Relaxed surfaces of La2InSi2 (Pbam)

Miller indices refer to the conventional cell with roughly a = 7.7 Å, b = 14.9 Å, c = 4.4 Å. A slab's termination, or an adsorbate's site, needn't be the most stable one. Unless it was free, the lattice is the bulk crystal's, which may come from another functional.

A (110) slab (8 In, 16 La and 16 Si atoms), relaxed in r2SCAN+rVV10:
40
Lattice="4.4299 0 0 0 16.7768 0 0 0 28.4449" pbc="T T F"
In 2.215 16.484 7.996
Si 2.215 13.643 8.419
La 0 6.258 8.599
La 0 11.502 8.872
In 2.215 8.749 8.965
La 0 2.131 9.264
Si 2.215 4.374 9.715
La 0 15.078 10.151
Si 2.215 6.567 10.699
Si 2.215 12.999 10.692
Si 2.215 0.44 10.811
Si 2.215 10.65 11.038
Si 2.215 2.719 11.499
La 0 8.549 11.716
La 0 4.827 12.184
La 0 12.259 12.814
In 2.215 15.041 12.923
La 0 1.045 12.981
Si 2.215 10.05 13.354
In 2.215 7.024 13.93
In 2.215 3.435 14.514
Si 2.215 0.408 15.09
La 0 9.413 15.463
In 2.215 12.194 15.522
La 0 14.976 15.631
La 0 5.632 16.261
La 0 1.909 16.729
Si 2.215 7.74 16.945
Si 2.215 16.585 17.407
Si 2.215 10.018 17.634
Si 2.215 3.892 17.746
Si 2.215 14.236 17.753
La 0 12.157 18.294
Si 2.215 6.085 18.73
La 0 8.327 19.181
In 2.215 1.709 19.479
La 0 15.734 19.573
La 0 4.201 19.846
Si 2.215 13.593 20.026
In 2.215 10.752 20.449

A (100) slab (8 In, 16 La and 16 Si atoms), relaxed in r2SCAN+rVV10:
40
Lattice="4.4299 0 0 0 14.9323 0 0 0 30.9479" pbc="T T F"
La 0 8.1 7.962
Si 2.215 10.137 8.452
La 0 4.053 9.049
Si 2.215 6.246 9.238
In 2.215 12.853 9.347
Si 2.215 8.482 10.151
In 2.215 1.974 10.402
La 0 10.606 10.642
Si 2.215 4.712 11.07
La 0 14.493 11.524
La 0 6.913 11.685
Si 2.215 12.209 12.17
La 0 3.373 12.825
Si 2.215 1.214 13.14
In 2.215 9.303 13.083
Si 2.215 13.876 13.851
In 2.215 5.7 14.15
La 0 11.742 14.373
Si 2.215 2.774 14.964
La 0 0.562 15.431
La 0 8.028 15.517
Si 2.215 10.241 15.984
La 0 4.276 16.575
In 2.215 13.166 16.798
Si 2.215 6.41 17.097
Si 2.215 8.68 17.808
In 2.215 1.836 17.865
La 0 10.839 18.123
Si 2.215 4.743 18.777
La 0 14.38 19.262
La 0 7.027 19.424
Si 2.215 12.179 19.878
La 0 3.14 20.306
In 2.215 9.44 20.546
Si 2.215 1.016 20.797
In 2.215 5.387 21.601
Si 2.215 13.713 21.71
La 0 11.519 21.899
Si 2.215 2.671 22.496
La 0 0.634 22.986

A (210) slab (12 In, 24 La and 24 Si atoms), relaxed in r2SCAN+rVV10 with the first 23 atoms held:
60
Lattice="4.4299 0 0 0 30.8283 0 0 0 28.6186" pbc="T T F"
In 2.215 23.811 12.349
Si 2.215 15.26 12.63
Si 2.215 19.252 12.6
La 0 26.469 13.118
Si 2.215 28.773 13.117
In 2.215 0.915 13.231
In 2.215 4.776 13.276
Si 2.215 7.747 13.39
La 0 10.051 13.389
Si 2.215 17.268 13.907
Si 2.215 21.26 13.877
In 2.215 12.709 14.158
La 0 15.332 14.895
La 0 19.24 14.983
Si 2.215 25.257 15.01
La 0 23.085 15.073
La 0 29.798 15.138
La 0 2.815 15.229
Si 2.215 27.625 15.202
La 0 6.722 15.316
In 2.215 9.345 16.053
Si 2.215 0.794 16.335
Si 2.215 4.787 16.304
La 0 0.848 7.979
La 0 5.069 7.982
Si 2.215 2.98 8.714
In 2.215 7.461 8.813
Si 2.215 29.835 8.984
La 0 10.195 9.384
Si 2.215 12.385 9.436
In 2.215 15.245 9.698
Si 2.215 4.962 10.072
Si 2.215 1.048 10.193
In 2.215 27.412 10.571
La 0 29.936 11.214
La 0 2.965 11.26
Si 2.215 8.878 11.281
La 0 13.373 11.45
La 0 6.695 11.462
Si 2.215 11.244 11.506
La 0 17.26 11.56
La 0 21.312 11.732
La 0 12.081 16.8
In 2.215 21.216 16.835
Si 2.215 14.377 16.885
In 2.215 17.268 16.856
Si 2.215 24.122 17.072
La 0 26.302 17.11
Si 2.215 6.802 17.57
Si 2.215 2.765 17.702
In 2.215 29.095 17.712
La 0 0.71 18.487
La 0 4.812 18.664
La 0 8.723 18.685
Si 2.215 10.904 18.66
La 0 15.503 18.685
Si 2.215 13.308 19.021
In 2.215 6.842 20.466
Si 2.215 9.695 20.704
La 0 11.79 20.7

A (120) slab (8 In, 16 La and 16 Si atoms), relaxed in r2SCAN+rVV10 with the first 19 atoms held:
40
Lattice="4.4299 0 0 0 21.3758 0 0 0 28.251" pbc="T T F"
In 2.215 1.201 11.718
In 2.215 6.548 11.715
Si 2.215 11.452 12.328
La 0 9.209 12.434
Si 2.215 13.831 12.375
La 0 16.013 12.448
La 0 19.906 12.443
Si 2.215 3.951 13.162
Si 2.215 17.939 13.641
La 0 1.984 14.361
La 0 5.877 14.356
Si 2.215 8.058 14.429
La 0 12.68 14.37
Si 2.215 10.437 14.476
In 2.215 15.341 15.089
In 2.215 20.688 15.086
Si 2.215 4.054 15.54
La 0 18.064 15.82
La 0 9.297 16.326
Si 2.215 19.717 7.882
La 0 0.441 8.782
La 0 17.892 8.963
Si 2.215 2.527 9.391
In 2.215 15.218 9.914
Si 2.215 19.953 10.191
La 0 12.745 10.525
La 0 3.952 10.836
Si 2.215 17.831 11.261
Si 2.215 1.922 16.592
In 2.215 6.622 16.938
In 2.215 11.918 16.895
Si 2.215 16.838 17.618
Si 2.215 19.238 17.709
La 0 0.107 17.758
La 0 3.908 17.872
La 0 14.547 17.865
Si 2.215 2.008 18.951
Si 2.215 15.722 19.648
La 0 17.928 19.696
In 2.215 20.774 20.204
